Relaxed structures: amorphous In8Se72Te20

A learned potential made each cell by melting and quenching, and DFT then relaxed it at 0 K.

A cell of the glass, with its volume free (In8Se72Te20), relaxed in r2SCAN+rVV10:
100
Lattice="14.6461 0 0 0 14.6461 0 0 0 14.6461" pbc="T T T"
Se 12.115 5.085 0.102
In 13.335 10.736 0.533
Se 5.401 11.569 0.491
Se 11.412 2.902 0.612
Se 3.976 6.152 0.942
In 10.155 9.093 1.11
Se 5.741 1.609 1.35
Se 2.131 7.584 1.399
Se 10.978 11.745 1.419
Te 7.819 0.205 1.834
Se 7.919 7.597 1.825
Se 13.89 0.956 2.082
Se 6.03 3.741 2.278
Se 4.985 10.14 2.326
Se 2.339 13.734 2.41
In 13.265 7.942 2.542
Se 0.194 10.005 2.517
Se 0.005 13.498 2.813
Se 2.374 2.888 2.852
Se 9.52 4.969 2.998
Te 13.665 5.233 3.101
Te 7.281 9.709 3.208
Se 10.944 8.631 3.629
Se 6.989 13.316 3.71
Se 9.82 2.832 3.828
Se 4.172 3.957 3.823
Se 2.923 0.74 3.901
In 11.235 11.272 4.081
Te 7.522 5.973 4.356
Se 10.951 14.208 4.415
Se 2.702 9.135 4.89
Se 6.467 1.986 5.344
Te 0.469 5.797 5.414
Se 4.305 12.705 5.359
Se 13.325 11.445 5.701
In 8.743 13.52 5.657
Se 12.95 2.353 5.771
Se 14.089 8.091 5.949
Te 2.202 11.462 5.937
Se 10.629 3.112 6.045
Se 9.37 10.969 6.026
Te 7.681 4.018 6.347
Se 4.182 8.021 6.301
In 12.819 14.077 6.3
Se 0.849 0.019 6.7
Se 11.848 7.848 6.735
Te 2.76 2.917 6.895
Se 4.967 1.624 7.123
Se 5.742 12.308 7.335
Se 13.93 3.445 7.641
In 11.482 11.216 7.634
Se 9.007 6.592 7.85
Se 7.326 14.031 7.831
Se 2.644 7.006 7.869
Se 3.526 4.941 8.431
Te 6.55 6.123 8.409
Se 11.914 13.543 8.713
Se 11.753 8.923 8.835
Se 6.669 9.696 9.036
Se 9.717 1.251 9.134
Te 0.475 0.13 9.181
Se 13.318 2.01 9.41
Se 0.899 10.226 9.352
Te 10.422 5.272 9.572
Te 3.471 10.173 9.708
Te 3.991 12.871 9.692
Se 2.471 1.672 9.826
Te 8.235 3.216 9.965
Se 13.95 6.968 10.007
Te 8.709 10.827 10.032
Se 6.287 1.232 10.409
Se 6.312 7.759 10.39
Se 0.754 5.237 10.678
Se 14.616 8.966 11.099
In 8.775 14.643 11.232
Se 7.196 12.355 11.518
Se 10.25 6.855 11.613
Se 10.634 12.738 11.935
Se 6.036 4.76 11.968
Se 3.717 5.183 11.991
Se 1.939 1.018 12.106
Se 14.318 3.846 12.234
Te 2.98 13.336 12.464
Se 5.583 1.724 12.632
Se 11.061 1.993 13.125
Te 4.7 10.233 13.068
Se 14.132 12.051 13.108
Se 8.724 1.567 13.368
Se 9.252 5.655 13.384
Se 12.95 14.118 13.416
Se 8.693 9.608 13.535
Se 5.271 14.211 13.468
Se 2.201 10.347 13.629
Te 8.836 12.078 13.675
Te 6.849 6.344 13.925
Se 1.464 8.137 13.874
Te 3.111 4.164 14.247
Se 14.486 4.794 14.419
Se 14.527 0.909 14.464
Se 12.391 8.273 14.598

A cell of the glass, with its volume free (In8Se72Te20), relaxed in r2SCAN+rVV10:
100
Lattice="14.6759 0 0 0 14.6759 0 0 0 14.6759" pbc="T T T"
Te 2.58 7.172 0
Se 8.881 11.154 0.061
Se 13.714 10.749 0.515
Se 1.667 13.885 0.468
Se 0.367 6.147 0.704
Se 2.31 11.184 1.035
Se 8.01 3.661 1.234
Se 5.689 9.691 1.318
Se 8.883 13.092 1.375
Se 11.466 7.325 1.622
Te 11.371 2.712 1.783
Se 13.916 2.682 1.913
Te 7.899 6.246 1.867
Se 5.419 6.375 2.14
Se 4.641 0.047 2.209
Se 4.426 11.418 2.2
Se 10.506 9.276 2.606
Te 13.763 14.526 2.583
Se 6.306 3 2.733
Te 13.798 7.324 2.714
Te 13.515 11.57 2.888
Se 2.909 1.031 3.435
Se 1.794 4.712 3.381
Se 11.405 0.137 3.597
Te 6.697 0.685 3.87
Se 11.167 4.123 3.994
Se 1.303 11.81 4.025
In 13.878 4.595 4.156
Se 8.361 6.222 4.34
Se 2.351 9.721 4.385
In 5.924 5.22 4.563
Te 11.64 9.454 4.891
Se 7.201 9.666 4.855
Se 2.674 3.535 5.212
Se 5.766 11.442 5.208
Se 2.991 14.144 5.219
In 11.473 1.817 5.71
Se 14.135 2.305 5.846
Se 0.937 8.51 5.808
Se 8.727 1.354 5.908
Se 4.632 7.156 5.977
Se 7.189 13.176 6.07
Se 13.729 12.823 6.386
In 0.769 0.101 6.45
Se 5.57 3.452 6.509
Se 13.534 5.928 6.542
Se 10.394 8.153 6.643
Se 11.212 5.855 6.742
Te 6.858 8.068 6.835
Se 1.938 5.008 6.975
Se 11.75 13.879 7.121
Se 5.591 14.38 7.399
Te 7.974 3.257 7.496
Se 2.97 11.711 7.732
Se 10.977 3.032 8.1
In 1.888 9.374 8.089
In 4.4 5.466 8.194
Se 12.799 9.298 8.278
Te 0.363 3.293 8.498
Se 1.796 1.211 8.642
Se 7.068 10.386 9.208
Te 11.093 10.926 9.179
Te 6.615 0.563 9.521
Se 6.754 5.916 9.461
Se 3.25 7.617 9.53
Se 11.854 14.107 9.509
Se 14.587 9.368 9.844
Te 12.38 1.978 9.895
Se 12.6 6.012 10.002
In 5.711 8.352 10.037
Se 2.897 12.489 9.961
Se 3.824 3.764 10.218
Se 9.325 7.817 10.199
Se 0.7 13.241 10.348
Se 1.602 4.405 10.65
Se 10.415 5.91 10.986
Te 7.942 11.814 11.148
Se 10.483 9.602 11.273
Se 5.985 13.459 11.289
Se 14.332 11.62 11.715
In 5.771 5.03 11.907
Se 7.064 2.549 11.972
Se 13.705 6.48 12.041
Se 3.342 0.756 12.224
Se 11.45 13.56 12.482
Se 14.097 0.948 12.633
Se 5.282 7.785 12.621
Te 1.574 8.98 12.834
Te 13.496 4.146 13.059
Se 8.123 5.624 13.142
Se 7.505 7.888 13.457
Se 3.043 10.94 13.477
Se 10.614 0.761 13.608
Te 5.34 1.854 13.633
Te 1.544 1.564 13.903
Te 13.842 13.21 13.918
Se 4.32 4.092 14.069
Se 6.632 10.842 14.123
Se 11.252 4.347 14.328
Se 8.517 0.085 14.439

A cell of the glass, with its volume free (In8Se72Te20), relaxed in r2SCAN+rVV10:
100
Lattice="14.6232 0 0 0 14.6232 0 0 0 14.6232" pbc="T T T"
Te 6.316 4.352 0.378
Te 9.466 12.88 0.437
Te 12.232 4.127 0.487
Se 14.159 7.408 0.646
Te 12.483 10.367 0.826
Se 3.768 4.743 0.885
Se 6.896 6.758 0.899
Se 1.57 11.974 0.894
Se 0.441 5.263 1.093
Te 10.053 8.891 1.157
Te 5.957 11.998 1.526
Se 12.337 0.25 1.606
Se 2.874 2.698 1.627
Se 5.579 0.863 1.794
Se 9.948 0.357 1.935
Te 2.98 10.251 2.131
Se 1.622 14.029 2.143
Se 13.125 2.315 2.194
Se 0.962 8.831 2.94
Se 6.904 10.086 2.938
Se 9.249 10.546 3.042
Se 8.313 3.455 3.091
Se 6.867 13.939 3.055
Se 12.243 11.327 3.405
Se 4.848 7.527 3.62
Se 11.546 5.763 3.932
Se 2.88 2.815 3.978
Se 1.101 13.618 4.352
Se 13.819 5.901 4.542
Se 7.137 7.286 4.511
Te 6.202 4.264 4.566
Se 4.906 1.945 4.741
Se 9.881 3.032 4.769
Se 12.546 9.521 4.87
Te 0.507 10.083 5.15
Se 3.308 13.549 5.284
Se 10.289 13.995 5.446
Se 3.569 7.872 5.516
Te 3.676 10.531 5.451
Se 14.368 3.96 5.727
Te 10.116 7.02 5.669
Se 8.936 1.24 5.976
Se 7.017 12.251 6.261
Se 8.439 10.373 6.589
Se 12.27 14.486 6.6
Se 7.274 4.011 6.774
Se 0.698 8.256 6.934
Se 3.324 4.91 6.981
Te 6.926 8.358 6.967
Se 0.876 0.91 7.517
Se 0.04 12.114 7.488
Se 10.099 5.624 7.777
Se 14.532 4.601 8.041
Te 12.463 10.787 8.002
Se 3.886 11.009 8.038
Se 7.826 13.635 7.954
In 2.905 13.813 7.98
In 2.581 2.791 8.267
Se 4.712 1.082 8.449
Te 5.363 5.493 8.366
In 1.457 10.138 8.586
Se 11.709 14.581 8.855
Se 11.619 6.937 9.067
Se 12.966 3.394 9.255
Se 10.372 8.942 9.35
Se 7.63 2.635 9.673
Se 11.868 12.381 9.934
In 14.41 1.179 9.968
Se 3.931 7.219 9.955
Te 6.275 9.396 10.004
Se 6.66 13.249 9.965
Se 14.512 7.322 10.601
Se 0.226 12.988 10.648
Se 2.595 13.083 10.572
Se 9.57 1.954 10.784
Se 1.995 2.635 10.862
Se 0.331 9.625 10.853
Te 8.12 11.37 10.887
In 4.353 1.356 11.076
Se 7.578 7.46 11.126
Se 6.219 3.203 11.472
Se 10.094 4.001 11.953
In 9.998 8.752 11.992
Se 4.107 6.396 12.176
Se 13.047 1.263 12.289
Te 2.862 9.976 12.52
Se 13.406 4.379 12.558
Se 12.333 9.915 12.704
In 13.09 7.265 12.832
Te 12.91 13.45 12.804
Se 10.242 13.589 12.801
Se 4.719 14.235 12.968
In 6.166 7.934 13.321
Te 1.206 4.234 13.449
Se 10.569 6.668 13.447
Se 2.388 7.647 13.369
Se 5.222 10.315 13.655
Se 8.597 10.009 13.945
Se 6.315 0.931 14.185
Te 10.048 2.666 14.165

A cell of the glass, with its volume free (In8Se72Te20), relaxed in r2SCAN+rVV10:
100
Lattice="14.5862 0 0 0 14.5862 0 0 0 14.5862" pbc="T T T"
Se 7.476 5.482 0.115
In 13.687 14.315 0.057
Se 9.719 12.099 0.351
In 7.302 13.553 0.639
Se 8.035 1.527 0.924
Se 1.566 14.367 0.968
Te 5.608 2.259 1.092
Te 0.405 10.814 1.177
Se 6.548 10.97 1.339
Te 13.496 4.057 1.41
Se 2.162 8.991 1.356
Te 12.342 9.03 1.787
Se 11.729 14.13 1.846
Se 8.503 8.967 2.107
Se 11.135 3.37 2.24
Se 1.517 5.689 2.335
Se 4.993 14.007 2.322
Te 10.304 7.105 2.436
Se 3.834 6.335 2.459
Se 1.382 12.686 2.613
Se 14.156 1.317 3.39
Se 5.177 3.165 3.433
Te 5.176 11.637 3.387
Se 6.855 8.327 3.644
Se 12.363 12.593 3.568
Se 8.042 0.546 3.93
Se 1.666 2.362 3.937
Se 10.607 11.126 3.867
Se 7.859 5.03 4.167
Se 1.211 4.622 4.39
In 4.796 0.855 4.579
Se 11.467 3.704 4.556
Se 3.855 7.366 4.582
In 8.859 2.772 4.945
Se 12.799 7.519 4.878
Se 0.462 8.034 5.212
Te 12.597 1.414 5.367
Se 9.357 6.316 5.476
Se 7.785 9.037 5.649
Se 9.478 12.329 5.714
Se 2.6 14.544 5.729
Te 1.77 10.797 5.794
Te 7.081 11.58 5.928
Se 6.871 0.071 5.973
Se 5.166 5.932 5.976
Se 3.636 12.523 6.419
Se 11.666 8.358 6.861
Se 12.409 10.567 6.903
Se 0.811 2.917 7.066
Se 3.216 9.227 7.131
Te 13.941 13.524 7.419
Se 8.582 2.24 7.476
Te 3.352 2.84 7.562
Se 8.674 5.907 7.733
Te 0.95 7.464 7.825
Se 3.949 5.297 7.869
Se 11.542 13.931 8.127
Se 9.996 4.021 8.191
Se 13.425 5.849 8.225
Te 14.427 10.637 8.519
Se 14.432 3.874 9.014
Se 7.343 9.223 9.008
Se 7.303 13.365 9.286
Se 5.058 14.091 9.372
Se 11.738 1.275 9.481
Se 3.707 12.171 9.607
Te 9.791 8.919 9.659
Se 1.156 0.444 9.915
Se 6.103 3.589 10.12
Se 10.199 11.361 10.346
Se 3.803 8.325 10.55
Se 13.145 9.292 10.462
Se 1.642 7.197 10.65
Se 7.089 5.608 10.726
Te 8.93 1.332 10.861
Te 2.892 3.765 11.043
Se 6.318 9.777 11.058
In 13.465 0.439 11.297
Te 10.684 5.209 11.405
Se 6.437 1.916 11.733
In 7.659 12.215 11.667
Te 2.696 1.116 11.812
Se 0.437 8.915 11.796
Se 2.742 12.298 11.76
Se 13.153 5.287 12.137
In 5.17 6.769 12.169
Se 13.58 12.652 12.516
Se 9.827 3.138 12.582
Se 9.563 14.176 12.596
In 11.259 11.41 12.809
Se 5.846 13.661 13.055
Se 3.682 4.779 13.175
Se 13.478 1.947 13.353
Te 4.332 11.269 13.516
Se 3.006 8.887 13.737
Se 8.391 10.525 13.661
Se 12.253 9.165 13.835
Te 9.886 6.159 14.307
Se 13.205 6.031 14.398
Se 6.104 7.386 14.499

A cell of the glass, with its volume free (In8Se72Te20), relaxed in r2SCAN+rVV10:
100
Lattice="14.6489 0 0 0 14.6489 0 0 0 14.6489" pbc="T T T"
Se 6.842 8.882 0.012
Se 13.812 14.515 0.017
Te 9.501 3.242 0.119
In 4.135 9.178 0.052
Se 7.5 13.62 0.16
Se 1.238 8.857 0.41
Se 13.059 4.35 0.6
Se 5.886 4.652 0.619
Se 2.579 1.331 0.934
In 7.613 11.153 0.956
Te 11.317 14.413 1.133
In 9.98 7.968 1.368
In 3.565 5.271 1.662
Se 10.148 10.617 1.679
Se 7.992 2.345 1.938
Se 11.086 4.332 1.927
Se 12.643 7.759 2.096
Se 0.507 1.899 2.156
Se 3.864 7.851 2.349
Se 3.889 14.637 2.277
Te 8.521 14.505 2.356
Te 13.313 10.368 2.699
Se 8.424 6.62 2.908
In 6.411 8.228 2.983
Se 6.707 10.808 3.407
Se 11.929 0.172 3.619
Se 5.247 1.377 3.579
Se 1.057 9.624 3.59
Se 3.156 4.245 4.025
Se 14.225 4.9 4.03
In 9.42 10.499 4.237
Se 0.902 1.069 4.257
Te 14.008 13.55 4.341
Te 12.483 6.672 4.46
Se 1.664 5.888 4.788
Se 12.331 10.857 4.895
Se 2.879 12.543 4.895
Se 9.389 4.338 5.195
Se 9.64 8.1 5.259
Se 8.78 12.718 5.408
Se 1.343 10.819 5.57
Se 6.084 7.8 5.722
Se 4.416 1.32 5.842
Se 3.794 8.306 5.821
Se 5.886 5.077 5.913
Se 4.955 12.136 5.853
Te 9.762 1.966 6.057
Se 12.272 2.195 6.125
Se 6.233 2.595 6.567
Se 8.005 5.133 6.942
Se 10.496 13.247 6.913
Te 1.043 3.114 7.106
Se 10.91 8.938 7.186
Se 1.745 0.637 7.592
Se 12.464 6.024 7.565
Te 0.231 7.199 7.737
Se 4.787 13.255 7.935
Se 3.368 8.202 8.148
Se 14.2 9.56 8.06
Te 12.764 3.507 8.395
Te 0.135 13.66 8.638
Se 7.541 9.198 8.905
Se 9.29 12.884 8.92
Se 2.814 10.343 9.009
Te 9.685 7.81 9.089
Te 7.941 0.359 9.207
Se 1.998 4.194 9.218
Se 10.337 4.003 9.337
Se 4.873 11.409 9.425
Se 6.11 5.669 9.504
Te 5.369 3.219 9.735
Se 11.988 11.402 10.125
Se 14.095 10.4 10.348
Te 9.81 1.871 10.596
Te 0.05 4.617 10.895
Te 1.344 13.198 11.194
Se 12.326 0.027 11.283
Se 7.596 5.94 11.325
Se 0.126 7.144 11.251
Te 7.073 9.495 11.396
Se 2.284 0.836 11.636
Se 4.634 0.343 11.661
Se 10.655 10.158 11.701
Se 7.482 11.973 11.779
Se 13.588 1.795 11.856
Se 4.043 3.842 11.913
Se 3.948 7.783 12.419
Se 7.507 2.188 12.656
Se 11.874 7.053 12.784
Se 9.64 11.871 12.899
In 5.598 5.839 12.99
Se 12.95 13.095 13.047
Se 12.188 4.716 13.091
In 1.638 6.869 13.322
Se 9.657 7.429 13.504
Te 5.255 2.098 13.613
Se 0.359 10.548 13.654
Se 4.142 11.673 14.011
Se 1.755 4.655 14.557
Te 1.802 12.49 14.552

A cell of the glass, with its volume free (In8Se72Te20), relaxed in r2SCAN+rVV10:
100
Lattice="14.6116 0 0 0 14.6116 0 0 0 14.6116" pbc="T T T"
Se 11.405 3.376 0.031
Se 1.775 13.29 0.056
Se 4.053 12.964 0.257
Se 13.95 1.159 0.361
Se 14.302 6.147 0.454
Te 4.999 7.578 0.544
Se 11.01 12.272 0.591
Se 9.779 4.844 0.945
Te 12.481 7.772 0.981
Se 10.151 10.173 1.048
Te 6.72 3.164 1.329
Se 2.331 9.518 1.292
Te 1.542 1.224 1.649
Se 7.334 6.832 1.554
Se 3.546 5.829 1.821
Se 12.253 0.87 1.998
Se 4.522 9.742 2.025
Se 13.848 4.588 2.272
Se 8.448 10.435 2.609
Se 5.041 1.794 2.737
Se 13.524 9.455 2.685
Se 1.257 3.662 2.836
Se 8.108 13.769 2.825
Se 6.802 5.183 3.069
Te 1.302 12.155 3.093
Se 12.598 13.443 3.054
Se 8.793 1.498 3.341
Se 3.704 12.313 3.523
Te 1.352 7.954 3.588
Se 3.572 6.584 4.041
Se 10.466 7.252 3.964
Se 9.775 10.514 4.587
Se 6.777 13.106 4.554
Te 0.169 14.452 4.566
Se 6.601 8.241 4.929
In 12.551 8.551 4.977
Te 5.488 2.73 5.135
Se 0.521 10.786 5.255
Se 7.963 1.836 5.432
Se 2.699 0.241 5.655
Se 13.56 3.553 5.725
Se 0.19 7.452 5.921
Te 8.867 7.809 5.933
Se 8.356 5.264 6.055
Se 10.662 4.599 6.209
Te 8.761 12.334 6.223
Te 13.793 12.651 6.505
Se 4.479 11.378 6.55
Se 11.16 1.131 6.754
Se 2.811 4.029 6.916
Se 13.511 1.571 6.994
In 0.439 5.132 7.139
Se 12.002 9.871 7.166
Se 3.425 7.425 7.28
In 5.571 9.111 7.345
Te 2.246 1.632 7.697
Se 6.507 3.417 7.947
Se 10.51 3.033 7.976
Se 7.943 10.829 7.971
In 4.919 5.512 8.326
Te 4.861 12.743 8.637
Se 7.007 7.258 8.691
Se 1.19 9.864 8.685
Se 10.634 7.487 8.884
In 13.403 8.569 9.012
Se 0.034 6.255 9.449
Se 2.543 13.396 9.357
Se 10.1 13.946 9.43
Se 5.388 2.009 9.517
Se 9.633 5.566 9.878
In 2.512 7.74 9.894
Se 9.807 9.399 10.066
Te 14.023 0.553 10.289
Se 7.885 13.731 10.279
Se 4.629 9.565 10.417
Te 0.797 11.667 10.402
Se 11.542 12.47 10.544
Se 4.045 5.673 10.819
Se 13.55 2.921 11.032
Te 7.342 1.586 11.084
In 6.054 7.461 11.145
Se 1.12 3.852 11.404
Se 13.162 9.435 11.531
Se 10.983 5.071 11.732
Se 3.011 0.863 12.075
Se 10.894 9.126 12.115
Se 12.868 13.723 12.09
Se 6.991 4.336 12.318
Se 1.654 7.96 12.454
Te 4.463 11.09 12.656
Se 7.729 8.135 13.026
Se 10.153 2.192 13.058
Te 1.768 10.358 13.137
Se 1.951 2.713 13.247
Te 5.116 0.302 13.269
In 8.993 5.864 13.264
Te 9.223 12.886 13.271
Se 5.36 4.38 13.999
Se 7.22 11.764 14.064
Se 8.777 0.672 14.283
